Relaxed structures: I-42d CuInS2(103) on Cm AlGa3N4(010) [wurtzite (11-20)]

2 cells of CuInS2(103) on 2 of AlGa3N4(010), with [010] along [001]; the film is strained by +3.4% and −0.4% in the plane and −1.0% along its normal. The learned potential PET-MAD placed the film on the substrate, for up to three pairs of terminations. DFT then relaxed up to 6 Å on each side of the interface, with the rest of the substrate held and the rest of the film rigid, and the same atoms of each slab alone.

The interface (24 Al, 32 Cu, 72 Ga, 32 In, 96 N and 64 S atoms), relaxed in r2SCAN+rVV10:
320
Lattice="5.4754 0 0 0.0019 20.5485 0 0 0 56" pbc="T T F"
N 0.877 0.645 6.706
N 0.904 5.853 6.748
N 0.878 10.92 6.706
N 0.905 16.127 6.748
N 2.756 3.216 6.814
N 2.712 8.364 6.761
N 2.757 13.491 6.814
N 2.713 18.639 6.761
Ga 1.083 2.449 6.97
Ga 2.538 5.029 6.955
Al 1.093 7.612 6.989
Ga 2.558 10.172 6.958
Ga 1.083 12.723 6.97
Ga 2.539 15.303 6.955
Al 1.094 17.886 6.989
Ga 2.558 20.446 6.958
Ga 5.45 0.002 8.274
N 3.646 0.691 8.314
Al 3.665 2.589 8.306
N 5.436 3.203 8.324
Ga 5.462 5.155 8.275
N 3.65 5.781 8.316
Ga 3.67 7.72 8.285
N 0.036 8.324 8.339
Ga 5.451 10.276 8.274
N 3.647 10.965 8.314
Al 3.666 12.863 8.306
N 5.436 13.478 8.324
Ga 5.463 15.429 8.275
N 3.65 16.055 8.316
Ga 3.671 17.995 8.285
N 0.037 18.598 8.339
Ga 2.737 0.014 9.931
N 0.9 0.633 9.895
Ga 0.919 2.582 9.932
N 2.783 3.173 9.913
Ga 2.731 5.136 9.925
N 0.909 5.814 9.9
Al 0.922 7.716 9.931
N 2.714 8.336 9.908
Ga 2.739 10.288 9.931
N 0.901 10.908 9.895
Ga 0.92 12.856 9.932
N 2.785 13.447 9.913
Ga 2.732 15.41 9.925
N 0.91 16.088 9.9
Al 0.923 17.991 9.931
N 2.715 18.61 9.908
Ga 0 -0.001 11.488
N 3.658 0.689 11.488
Al 3.653 2.587 11.488
N 5.441 3.205 11.488
Ga 0.01 5.158 11.488
N 3.652 5.774 11.488
Ga 3.652 7.718 11.488
N 0.042 8.312 11.488
Ga 0.001 10.273 11.488
N 3.659 10.964 11.488
Al 3.654 12.861 11.488
N 5.442 13.48 11.488
Ga 0.011 15.432 11.488
N 3.653 16.049 11.488
Ga 3.653 17.992 11.488
N 0.042 18.586 11.488
Ga 2.747 0.021 13.069
N 0.914 0.637 13.069
Ga 0.914 2.581 13.069
N 2.779 3.175 13.069
Ga 2.738 5.136 13.069
N 0.921 5.827 13.069
Al 0.916 7.724 13.069
N 2.704 8.342 13.069
Ga 2.748 10.295 13.069
N 0.915 10.912 13.069
Ga 0.915 12.855 13.069
N 2.78 13.449 13.069
Ga 2.739 15.41 13.069
N 0.922 16.101 13.069
Al 0.917 17.998 13.069
N 2.704 18.617 13.069
Ga 0 -0.001 14.65
N 3.658 0.689 14.65
Al 3.653 2.587 14.65
N 5.441 3.205 14.65
Ga 0.01 5.158 14.65
N 3.652 5.774 14.65
Ga 3.652 7.718 14.65
N 0.042 8.312 14.65
Ga 0.001 10.273 14.65
N 3.659 10.964 14.65
Al 3.654 12.861 14.65
N 5.442 13.48 14.65
Ga 0.011 15.432 14.65
N 3.653 16.049 14.65
Ga 3.653 17.992 14.65
N 0.042 18.586 14.65
Ga 2.747 0.021 16.23
N 0.914 0.637 16.23
Ga 0.914 2.581 16.23
N 2.779 3.175 16.23
Ga 2.738 5.136 16.23
N 0.921 5.827 16.23
Al 0.916 7.724 16.23
N 2.704 8.342 16.23
Ga 2.748 10.295 16.23
N 0.915 10.912 16.23
Ga 0.915 12.855 16.23
N 2.78 13.449 16.23
Ga 2.739 15.41 16.23
N 0.922 16.101 16.23
Al 0.917 17.998 16.23
N 2.704 18.617 16.23
Ga 0 -0.001 17.811
N 3.658 0.689 17.811
Al 3.653 2.587 17.811
N 5.441 3.205 17.811
Ga 0.01 5.158 17.811
N 3.652 5.774 17.811
Ga 3.652 7.718 17.811
N 0.042 8.312 17.811
Ga 0.001 10.273 17.811
N 3.659 10.964 17.811
Al 3.654 12.861 17.811
N 5.442 13.48 17.811
Ga 0.011 15.432 17.811
N 3.653 16.049 17.811
Ga 3.653 17.992 17.811
N 0.042 18.586 17.811
Ga 2.766 0.018 19.404
N 0.938 0.646 19.378
Ga 0.93 2.585 19.377
N 2.788 3.179 19.39
Ga 2.751 5.14 19.391
N 0.941 5.833 19.371
Al 0.921 7.739 19.373
N 2.706 8.347 19.386
Ga 2.733 10.304 19.401
N 0.893 10.907 19.414
Ga 0.892 12.857 19.394
N 2.75 13.449 19.365
Ga 2.724 15.406 19.398
N 0.904 16.091 19.405
Al 0.919 17.982 19.383
N 2.708 18.623 19.396
N 5.466 3.211 20.946
Ga 0.023 5.152 20.909
N 0.028 8.324 20.925
N 5.384 13.466 20.924
N 0.046 18.593 20.943
Ga 0.038 20.538 20.931
N 3.696 0.686 21.007
Al 3.682 2.588 20.955
N 3.676 5.784 20.974
Ga 3.652 7.738 20.965
Ga 5.435 10.288 20.998
N 3.605 10.951 21.017
Al 3.597 12.866 20.956
Ga 5.443 15.408 20.99
N 3.61 16.058 21.002
Ga 3.658 17.993 20.965
N 0.997 0.699 22.515
N 2.794 3.188 22.522
Ga 2.767 5.125 22.546
N 0.983 5.842 22.484
Al 0.899 7.735 22.494
N 2.672 8.335 22.544
N 2.641 13.446 22.471
Ga 2.785 0.04 22.616
Ga 0.943 2.624 22.565
Ga 2.655 10.289 22.603
N 0.83 10.912 22.643
Ga 0.79 12.883 22.597
Ga 2.649 15.387 22.572
N 0.855 16.113 22.575
Al 0.909 17.988 22.555
N 2.681 18.659 22.567
Ga 5.394 20.491 23.831
Ga 5.449 5.075 23.86
N 5.397 8.298 23.944
Al 3.75 2.655 24.045
Al 3.563 12.85 24.014
N 5.203 13.557 23.964
Ga 3.755 17.961 23.983
N 5.44 18.701 23.973
N 5.467 3.264 24.07
N 3.706 5.736 24.137
Ga 3.628 7.67 24.091
Ga 5.296 10.194 24.123
Ga 5.371 15.385 24.145
N 3.774 0.799 24.209
N 3.549 10.936 24.201
N 3.539 16.117 24.152
Cu 1.009 8.002 25.474
S 2.183 13.248 25.747
S 2.698 3.016 26.144
In 2.76 15.59 26.069
S 0.491 16.412 26.119
In 3.565 5.39 26.294
S 2.98 7.862 26.3
In 2.776 10.905 26.263
In 3.987 0.855 26.473
S 0.339 10.178 26.575
S 3.053 19.144 26.836
Cu 4.565 17.615 27.488
S 0.249 5.28 27.603
Cu 1.328 3.348 28.213
S 3.636 15.537 28.336
S 0.225 1.331 28.358
S 3.242 11.455 28.687
Cu 4.243 13.404 28.762
In 4.694 9.457 28.877
In 1.729 19.876 28.86
S 3.1 7.622 29.447
S 0.294 17.961 29.402
In 4.475 5.613 29.728
In 1.672 15.921 29.731
S 3.023 3.525 29.878
S 0.547 13.717 30.089
Cu 4.486 1.711 30.356
Cu 1.837 11.849 30.429
S 3.285 20.282 30.785
S 0.629 9.95 30.864
Cu 1.738 8.002 31.222
Cu 4.476 18.276 31.222
S 0.428 6.138 31.693
S 3.167 16.412 31.693
In 1.755 4.03 31.978
In 4.494 14.304 31.978
S 0.256 2.064 32.36
S 2.995 12.338 32.36
In 1.754 0.098 32.743
In 4.493 10.373 32.743
S 3.164 8.264 33.027
S 0.428 18.538 33.027
Cu 4.479 6.405 33.49
Cu 1.742 16.679 33.49
S 3.317 4.423 33.881
S 0.58 14.697 33.881
Cu 4.475 2.441 34.261
Cu 1.738 12.715 34.261
S 3.165 0.577 34.732
S 0.428 10.851 34.732
In 1.756 8.743 35.017
In 4.494 19.017 35.017
S 0.257 6.777 35.399
S 2.995 17.051 35.399
In 1.754 4.811 35.782
In 4.493 15.086 35.782
S 0.426 2.703 36.066
S 3.165 12.978 36.066
Cu 1.74 0.844 36.529
Cu 4.479 11.118 36.529
S 3.317 9.136 36.92
S 0.58 19.41 36.92
Cu 4.476 7.154 37.3
Cu 1.739 17.429 37.3
S 3.166 5.29 37.771
S 0.429 15.564 37.771
In 4.493 3.182 38.057
In 1.756 13.456 38.057
S 2.994 1.216 38.438
S 0.257 11.49 38.438
In 1.755 9.525 38.822
In 4.494 19.799 38.822
S 0.427 7.417 39.105
S 3.165 17.691 39.105
Cu 1.741 5.557 39.569
Cu 4.479 15.831 39.569
S 0.579 3.575 39.96
S 3.317 13.849 39.96
Cu 1.737 1.593 40.34
Cu 4.476 11.868 40.34
S 3.166 10.003 40.81
S 0.429 20.277 40.81
In 4.493 7.895 41.096
In 1.756 18.17 41.096
S 2.994 5.929 41.478
S 0.257 16.204 41.478
In 4.492 3.964 41.861
In 1.755 14.238 41.861
S 3.164 1.856 42.145
S 0.427 12.13 42.145
Cu 1.741 10.271 42.608
Cu 4.48 20.545 42.608
S 0.579 8.288 42.999
S 3.318 18.563 42.999
Cu 1.738 6.307 43.379
Cu 4.476 16.581 43.379
S 0.428 4.442 43.85
S 3.166 14.717 43.85
In 1.755 2.334 44.135
In 4.494 12.609 44.135
S 0.241 0.397 44.54
S 2.98 10.671 44.54
In 4.507 8.709 44.906
In 1.77 18.983 44.906
S 3.124 6.645 45.192
S 0.387 16.919 45.192
Cu 4.397 4.766 45.602
Cu 1.661 15.04 45.602
S 3.308 2.758 46.072
S 0.572 13.032 46.072
Cu 4.665 0.832 46.576
Cu 1.928 11.106 46.576
S 0.422 9.268 46.879
S 3.161 19.542 46.879
In 1.847 7.22 47.292
In 4.586 17.494 47.292
S 0.372 5.138 47.408
S 3.111 15.412 47.408
In 1.36 2.851 47.604
In 4.099 13.125 47.604
Cu 4.083 9.394 48.231
Cu 1.346 19.668 48.231
S 0.232 1.027 48.591
Cu 4.471 6.238 48.592
S 2.971 11.301 48.591
Cu 1.734 16.513 48.592
S 3.099 7.67 49.322
S 0.362 17.944 49.322

The strained slab of I-42d CuInS2(103) alone (32 Cu, 32 In and 64 S atoms), relaxed in r2SCAN+rVV10:
128
Lattice="5.4754 0 0 0.0019 20.5485 0 0 0 38.4" pbc="T T F"
S 2.843 6.885 7.189
S 0.097 17.148 7.182
S 2.97 2.885 8.035
S 0.231 13.156 8.037
In 4.035 5.148 8.138
In 1.297 15.419 8.139
S 0.478 9.095 8.874
S 3.222 19.374 8.873
In 4.125 1.064 9.103
In 1.387 11.333 9.101
Cu 1.927 7.216 9.191
Cu 4.686 17.511 9.188
S 0.515 5.24 9.675
S 3.252 15.515 9.673
Cu 1.799 3.308 9.984
Cu 4.533 13.583 9.983
S 0.538 1.414 10.597
S 3.274 11.687 10.597
In 4.467 9.439 10.808
In 1.733 19.714 10.808
S 2.946 7.535 11.24
S 0.212 17.81 11.241
In 4.503 5.611 11.628
In 1.768 15.883 11.628
S 3.141 3.52 11.896
S 0.402 13.794 11.895
Cu 4.48 1.648 12.33
Cu 1.742 11.922 12.33
S 0.533 9.968 12.735
S 3.272 20.243 12.735
Cu 1.717 8.017 13.132
Cu 4.455 18.291 13.132
S 0.407 6.152 13.603
S 3.145 16.426 13.603
In 1.734 4.044 13.888
In 4.473 14.319 13.888
S 0.235 2.078 14.27
S 2.974 12.352 14.27
In 1.733 0.113 14.654
In 4.471 10.387 14.654
S 3.143 8.279 14.937
S 0.406 18.553 14.937
Cu 4.457 6.419 15.4
Cu 1.721 16.694 15.4
S 3.295 4.437 15.791
S 0.559 14.711 15.791
Cu 4.454 2.456 16.172
Cu 1.717 12.73 16.172
S 3.144 0.591 16.642
S 0.407 10.866 16.642
In 1.734 8.758 16.928
In 4.473 19.032 16.928
S 0.235 6.792 17.309
S 2.974 17.066 17.309
In 1.733 4.826 17.693
In 4.472 15.1 17.693
S 0.405 2.718 17.977
S 3.144 12.992 17.977
Cu 1.719 0.858 18.44
Cu 4.458 11.133 18.44
S 3.296 9.151 18.831
S 0.559 19.425 18.831
Cu 4.454 7.169 19.211
Cu 1.718 17.443 19.211
S 3.144 5.304 19.682
S 0.408 15.579 19.682
In 4.471 3.197 19.967
In 1.735 13.471 19.967
S 2.973 1.231 20.349
S 0.236 11.505 20.349
In 1.734 9.539 20.732
In 4.472 19.814 20.732
S 0.405 7.431 21.016
S 3.144 17.705 21.016
Cu 1.72 5.572 21.479
Cu 4.458 15.846 21.479
S 0.558 3.59 21.87
S 3.296 13.864 21.87
Cu 1.716 1.608 22.25
Cu 4.455 11.882 22.25
S 3.145 10.018 22.721
S 0.408 20.292 22.721
In 4.472 7.91 23.006
In 1.735 18.184 23.006
S 2.973 5.944 23.388
S 0.236 16.218 23.388
In 4.471 3.978 23.771
In 1.734 14.253 23.771
S 3.143 1.87 24.055
S 0.406 12.144 24.055
Cu 4.457 0.011 24.518
Cu 1.72 10.285 24.518
S 0.558 8.303 24.909
S 3.297 18.577 24.909
Cu 1.716 6.321 25.29
Cu 4.455 16.595 25.29
S 0.407 4.457 25.76
S 3.145 14.731 25.76
In 1.734 2.349 26.046
In 4.472 12.623 26.046
S 0.22 0.412 26.45
S 2.958 10.686 26.45
In 4.486 8.723 26.817
In 1.749 18.997 26.817
S 3.103 6.659 27.103
S 0.366 16.933 27.103
Cu 4.376 4.78 27.512
Cu 1.639 15.055 27.512
S 3.287 2.773 27.983
S 0.55 13.047 27.983
Cu 4.644 0.847 28.486
Cu 1.907 11.121 28.486
S 0.401 9.283 28.789
S 3.14 19.557 28.789
In 1.826 7.234 29.202
In 4.565 17.509 29.202
S 0.351 5.152 29.319
S 3.09 15.427 29.319
In 1.339 2.865 29.515
In 4.078 13.14 29.515
Cu 4.062 9.408 30.141
Cu 1.325 19.682 30.141
S 0.211 1.041 30.501
Cu 4.45 6.253 30.502
S 2.949 11.316 30.501
Cu 1.713 16.527 30.502
S 3.078 7.684 31.232
S 0.341 17.959 31.232

The interface (24 Al, 32 Cu, 72 Ga, 32 In, 96 N and 64 S atoms), relaxed in r2SCAN+rVV10:
320
Lattice="5.4754 0 0 0.0019 20.5485 0 0 0 56" pbc="T T F"
N 0.877 0.645 6.811
N 0.878 10.92 6.811
N 2.756 3.216 6.919
N 0.904 5.853 6.853
N 2.712 8.364 6.867
N 2.757 13.491 6.919
N 0.905 16.127 6.853
N 2.713 18.639 6.867
Ga 1.083 2.449 7.075
Ga 2.538 5.029 7.06
Al 1.093 7.612 7.094
Ga 2.558 10.172 7.063
Ga 1.083 12.723 7.075
Ga 2.539 15.303 7.06
Al 1.094 17.886 7.094
Ga 2.558 20.446 7.063
Ga 5.45 0.002 8.38
N 3.646 0.691 8.42
Al 3.665 2.589 8.412
N 5.436 3.203 8.43
Ga 5.462 5.155 8.38
N 3.65 5.781 8.421
Ga 3.67 7.72 8.391
N 0.036 8.324 8.444
Ga 5.451 10.276 8.38
N 3.647 10.965 8.42
Al 3.666 12.863 8.412
N 5.436 13.478 8.43
Ga 5.463 15.429 8.38
N 3.65 16.055 8.421
Ga 3.671 17.995 8.391
N 0.037 18.598 8.444
Ga 2.737 0.014 10.037
N 0.9 0.633 10
Ga 0.919 2.582 10.037
N 2.783 3.173 10.018
Ga 2.731 5.136 10.031
N 0.909 5.814 10.005
Al 0.922 7.716 10.037
N 2.714 8.336 10.013
Ga 2.739 10.288 10.037
N 0.901 10.908 10
Ga 0.92 12.856 10.037
N 2.785 13.447 10.018
Ga 2.732 15.41 10.031
N 0.91 16.088 10.005
Al 0.923 17.991 10.037
N 2.715 18.61 10.013
Ga 0 -0.001 11.594
N 3.658 0.689 11.594
Al 3.653 2.587 11.594
N 5.441 3.205 11.594
Ga 0.01 5.158 11.594
N 3.652 5.774 11.594
Ga 3.652 7.718 11.594
N 0.042 8.312 11.594
Ga 0.001 10.273 11.594
N 3.659 10.964 11.594
Al 3.654 12.861 11.594
N 5.442 13.48 11.594
Ga 0.011 15.432 11.594
N 3.653 16.049 11.594
Ga 3.653 17.992 11.594
N 0.042 18.586 11.594
Ga 2.747 0.021 13.174
N 0.914 0.637 13.174
Ga 0.914 2.581 13.174
N 2.779 3.175 13.174
Ga 2.738 5.136 13.174
N 0.921 5.827 13.174
Al 0.916 7.724 13.174
N 2.704 8.342 13.174
Ga 2.748 10.295 13.174
N 0.915 10.912 13.174
Ga 0.915 12.855 13.174
N 2.78 13.449 13.174
Ga 2.739 15.41 13.174
N 0.922 16.101 13.174
Al 0.917 17.998 13.174
N 2.704 18.617 13.174
Ga 0 -0.001 14.755
N 3.658 0.689 14.755
Al 3.653 2.587 14.755
N 5.441 3.205 14.755
Ga 0.01 5.158 14.755
N 3.652 5.774 14.755
Ga 3.652 7.718 14.755
N 0.042 8.312 14.755
Ga 0.001 10.273 14.755
N 3.659 10.964 14.755
Al 3.654 12.861 14.755
N 5.442 13.48 14.755
Ga 0.011 15.432 14.755
N 3.653 16.049 14.755
Ga 3.653 17.992 14.755
N 0.042 18.586 14.755
Ga 2.747 0.021 16.336
N 0.914 0.637 16.336
Ga 0.914 2.581 16.336
N 2.779 3.175 16.336
Ga 2.738 5.136 16.336
N 0.921 5.827 16.336
Al 0.916 7.724 16.336
N 2.704 8.342 16.336
Ga 2.748 10.295 16.336
N 0.915 10.912 16.336
Ga 0.915 12.855 16.336
N 2.78 13.449 16.336
Ga 2.739 15.41 16.336
N 0.922 16.101 16.336
Al 0.917 17.998 16.336
N 2.704 18.617 16.336
Ga 0 -0.001 17.917
N 3.658 0.689 17.917
Al 3.653 2.587 17.917
N 5.441 3.205 17.917
Ga 0.01 5.158 17.917
N 3.652 5.774 17.917
Ga 3.652 7.718 17.917
N 0.042 8.312 17.917
Ga 0.001 10.273 17.917
N 3.659 10.964 17.917
Al 3.654 12.861 17.917
N 5.442 13.48 17.917
Ga 0.011 15.432 17.917
N 3.653 16.049 17.917
Ga 3.653 17.992 17.917
N 0.042 18.586 17.917
Ga 2.76 0.021 19.494
N 0.933 0.652 19.483
Ga 0.922 2.592 19.505
N 2.785 3.184 19.499
Ga 2.739 5.139 19.5
N 0.915 5.822 19.516
Al 0.9 7.723 19.511
N 2.691 8.336 19.496
Ga 2.745 10.289 19.485
N 0.913 10.902 19.5
Ga 0.904 12.847 19.493
N 2.758 13.453 19.478
Ga 2.732 15.409 19.495
N 0.921 16.099 19.485
Al 0.94 18 19.471
N 2.726 18.619 19.494
Ga 0.025 0.006 21.048
N 3.654 10.956 21.043
Ga 5.453 15.414 21.025
N 0.082 18.605 21.021
N 3.687 0.696 21.06
Al 3.673 2.591 21.072
N 5.466 3.206 21.107
Ga 0.009 5.151 21.1
N 3.647 5.768 21.088
Ga 3.618 7.707 21.074
N 0.005 8.306 21.11
Ga 5.467 10.28 21.077
Al 3.622 12.86 21.052
N 5.413 13.469 21.054
N 3.63 16.051 21.088
Ga 3.706 17.997 21.062
Ga 2.781 0.008 22.641
N 0.97 0.66 22.641
N 2.615 8.344 22.64
N 2.702 13.484 22.605
N 0.874 16.133 22.602
Al 0.999 18.023 22.593
N 2.775 18.634 22.634
Ga 0.947 2.583 22.714
N 2.802 3.178 22.664
Ga 2.751 5.131 22.689
N 0.925 5.794 22.719
Al 0.854 7.683 22.701
Ga 2.764 10.295 22.654
N 0.954 10.926 22.663
Ga 0.862 12.881 22.683
Ga 2.664 15.434 22.676
Ga 5.226 15.492 23.99
Ga 5.412 10.216 24.108
N 3.773 10.985 24.077
Al 3.652 12.78 24.07
N 5.284 13.624 24.119
N 0.156 18.606 24.077
Ga 5.441 20.419 24.052
N 3.724 0.648 24.203
Al 3.725 2.497 24.158
N 3.713 5.843 24.203
Ga 3.554 7.724 24.167
Ga 3.826 18.105 24.203
N 5.466 3.132 24.295
Ga 5.458 5.051 24.251
N 5.377 8.302 24.27
N 3.498 16.193 24.264
Cu 2.812 5.099 25.69
S 2.151 12.779 25.841
Cu 2.733 0.273 25.869
Cu 0.597 14.287 25.902
S 2.419 8.918 26.091
S 3.042 2.947 26.28
Cu 1.228 10.794 26.347
In 2.556 16.341 26.325
In 0.304 7.707 26.366
S 3.594 18.723 26.429
S 0.801 5.307 26.452
In 0.152 2.751 26.657
S 4.67 15.173 27.315
S 1.197 0.506 27.463
S 4.873 10.899 27.715
In 3.591 13.033 27.788
Cu 5.401 19.14 27.888
Cu 3.281 9.246 28.152
S 4.338 7.238 28.464
S 1.369 17.379 28.48
S 4.574 3.242 29.23
Cu 3.518 5.212 29.241
Cu 0.569 15.417 29.155
In 2.94 1.278 29.396
S 1.782 13.542 29.419
In 0.574 11.43 29.845
S 2.004 9.452 30.013
S 4.473 19.852 29.965
In 3.04 17.845 30.264
In 0.394 7.56 30.384
S 1.721 5.467 30.676
S 4.46 15.741 30.676
Cu 0.406 3.607 31.139
Cu 3.145 13.882 31.139
S 1.568 1.625 31.53
S 4.307 11.9 31.53
Cu 3.148 9.918 31.91
Cu 0.411 20.192 31.91
S 4.457 8.054 32.381
S 1.721 18.328 32.381
In 3.13 5.946 32.666
In 0.393 16.22 32.666
S 4.628 3.98 33.048
S 1.892 14.254 33.048
In 3.13 2.014 33.432
In 0.394 12.288 33.432
S 1.721 10.18 33.715
S 4.46 20.454 33.715
Cu 0.407 8.321 34.178
Cu 3.146 18.595 34.178
S 1.569 6.339 34.569
S 4.307 16.613 34.569
Cu 0.41 4.357 34.95
Cu 3.148 14.631 34.95
S 1.719 2.493 35.42
S 4.458 12.767 35.42
In 0.392 0.385 35.706
In 3.13 10.659 35.706
S 4.629 8.693 36.088
S 1.892 18.967 36.088
In 3.131 6.728 36.471
In 0.394 17.002 36.471
S 4.459 4.619 36.755
S 1.722 14.893 36.755
Cu 3.144 2.76 37.218
Cu 0.407 13.034 37.218
S 4.306 0.778 37.609
S 1.569 11.052 37.609
Cu 0.41 9.07 37.989
Cu 3.149 19.345 37.989
S 1.72 7.206 38.46
S 4.458 17.48 38.46
In 0.392 5.098 38.745
In 3.131 15.372 38.745
S 1.891 3.132 39.127
S 4.629 13.406 39.127
In 0.393 1.167 39.51
In 3.131 11.441 39.51
S 4.459 9.332 39.794
S 1.722 19.607 39.794
Cu 3.144 7.473 40.257
Cu 0.408 17.747 40.257
S 4.306 5.491 40.648
S 1.569 15.765 40.648
Cu 3.147 3.509 41.028
Cu 0.411 13.784 41.028
S 4.457 1.645 41.499
S 1.72 11.919 41.499
In 0.393 9.811 41.784
In 3.131 20.085 41.784
S 1.891 7.845 42.166
S 4.63 18.12 42.166
In 0.393 5.88 42.55
In 3.132 16.154 42.55
S 1.721 3.772 42.833
S 4.46 14.046 42.833
Cu 0.406 1.912 43.296
Cu 3.145 12.186 43.296
S 4.307 10.204 43.687
S 1.57 20.479 43.687
Cu 3.129 8.255 44.118
Cu 0.392 18.529 44.118
S 4.451 6.379 44.54
S 1.714 16.653 44.54
In 3.094 4.295 44.807
In 0.357 14.569 44.807
S 4.642 2.363 45.185
S 1.905 12.637 45.185
In 3.111 0.46 45.621
In 0.375 10.734 45.621
S 1.572 8.494 45.832
S 4.311 18.768 45.832
Cu 0.288 6.607 46.442
Cu 3.026 16.881 46.442
S 1.597 4.675 46.751
S 4.335 14.95 46.751
Cu 0.168 2.761 47.223
Cu 2.906 13.035 47.223
In 3.467 8.854 47.321
In 0.73 19.128 47.321
S 1.626 0.816 47.546
S 4.365 11.09 47.546
In 3.548 4.785 48.296
In 0.811 15.06 48.296
S 4.619 7.035 48.407
S 1.882 17.309 48.407
S 4.736 3.041 49.239
S 1.999 13.315 49.239

The strained slab of I-42d CuInS2(103) alone (32 Cu, 32 In and 64 S atoms), relaxed in r2SCAN+rVV10:
128
Lattice="5.4754 0 0 0.0019 20.5485 0 0 0 38.4" pbc="T T F"
S 4.551 2.255 7.18
S 1.813 12.529 7.18
Cu 3.192 3.708 7.895
S 1.96 8.898 7.915
Cu 0.455 13.982 7.894
S 4.698 19.173 7.915
Cu 3.588 0.524 8.264
Cu 0.852 10.798 8.265
In 0.804 7.077 8.869
In 3.543 17.352 8.869
S 1.796 4.788 9.068
S 4.535 15.063 9.068
In 0.329 2.703 9.218
In 3.068 12.977 9.218
S 1.771 0.654 9.617
S 4.509 10.929 9.617
Cu 3.007 9.106 9.925
Cu 0.271 19.379 9.925
S 4.356 7.151 10.427
S 1.62 17.425 10.427
Cu 3.234 5.148 10.875
Cu 0.497 15.422 10.875
S 4.523 3.286 11.313
S 1.786 13.56 11.313
In 3.157 1.21 11.597
In 0.42 11.484 11.597
S 1.939 9.51 11.961
S 4.677 19.784 11.961
In 0.416 7.576 12.379
In 3.154 17.85 12.379
S 1.758 5.472 12.649
S 4.497 15.746 12.649
Cu 0.444 3.612 13.112
Cu 3.182 13.886 13.112
S 1.606 1.63 13.503
S 4.344 11.904 13.503
Cu 3.185 9.923 13.883
Cu 0.449 20.197 13.883
S 4.495 8.058 14.354
S 1.758 18.333 14.354
In 3.167 5.95 14.639
In 0.431 16.225 14.639
S 4.666 3.984 15.021
S 1.929 14.259 15.021
In 3.168 2.019 15.404
In 0.431 12.293 15.404
S 1.759 10.185 15.688
S 4.497 20.459 15.688
Cu 0.444 8.325 16.151
Cu 3.183 18.6 16.151
S 1.606 6.343 16.542
S 4.345 16.618 16.542
Cu 0.447 4.362 16.922
Cu 3.186 14.636 16.922
S 1.757 2.497 17.393
S 4.495 12.772 17.393
In 0.429 0.389 17.678
In 3.168 10.664 17.678
S 4.666 8.698 18.06
S 1.93 18.972 18.06
In 3.168 6.732 18.444
In 0.431 17.006 18.444
S 4.496 4.624 18.727
S 1.759 14.898 18.727
Cu 3.182 2.764 19.19
Cu 0.445 13.039 19.19
S 4.343 0.783 19.581
S 1.606 11.057 19.581
Cu 0.448 9.075 19.962
Cu 3.186 19.349 19.962
S 1.757 7.211 20.432
S 4.496 17.485 20.432
In 0.43 5.103 20.718
In 3.168 15.377 20.718
S 1.928 3.137 21.1
S 4.667 13.411 21.1
In 0.43 1.171 21.483
In 3.169 11.445 21.483
S 4.497 9.337 21.767
S 1.76 19.611 21.767
Cu 3.182 7.478 22.23
Cu 0.445 17.752 22.23
S 4.344 5.496 22.621
S 1.607 15.77 22.621
Cu 3.185 3.514 23.001
Cu 0.448 13.788 23.001
S 4.494 1.65 23.472
S 1.758 11.924 23.472
In 0.43 9.816 23.757
In 3.169 20.09 23.757
S 1.929 7.85 24.139
S 4.667 18.124 24.139
In 0.43 5.885 24.522
In 3.169 16.159 24.522
S 1.758 3.776 24.806
S 4.497 14.05 24.806
Cu 0.444 1.917 25.269
Cu 3.182 12.191 25.269
S 4.344 10.209 25.66
S 1.607 20.483 25.66
Cu 3.166 8.259 26.091
Cu 0.43 18.534 26.091
S 4.489 6.384 26.513
S 1.752 16.658 26.513
In 3.131 4.3 26.78
In 0.395 14.574 26.78
S 4.679 2.368 27.158
S 1.942 12.642 27.158
In 3.149 0.464 27.593
In 0.412 10.739 27.593
S 1.61 8.499 27.805
S 4.349 18.773 27.805
Cu 0.325 6.612 28.415
Cu 3.064 16.886 28.415
S 1.634 4.68 28.723
S 4.373 14.954 28.723
Cu 0.205 2.765 29.196
Cu 2.944 13.04 29.196
In 3.504 8.858 29.294
In 0.767 19.133 29.294
S 1.663 0.821 29.519
S 4.402 11.095 29.519
In 3.585 4.79 30.269
In 0.848 15.064 30.269
S 4.656 7.04 30.38
S 1.92 17.314 30.38
S 4.774 3.046 31.211
S 2.037 13.32 31.211
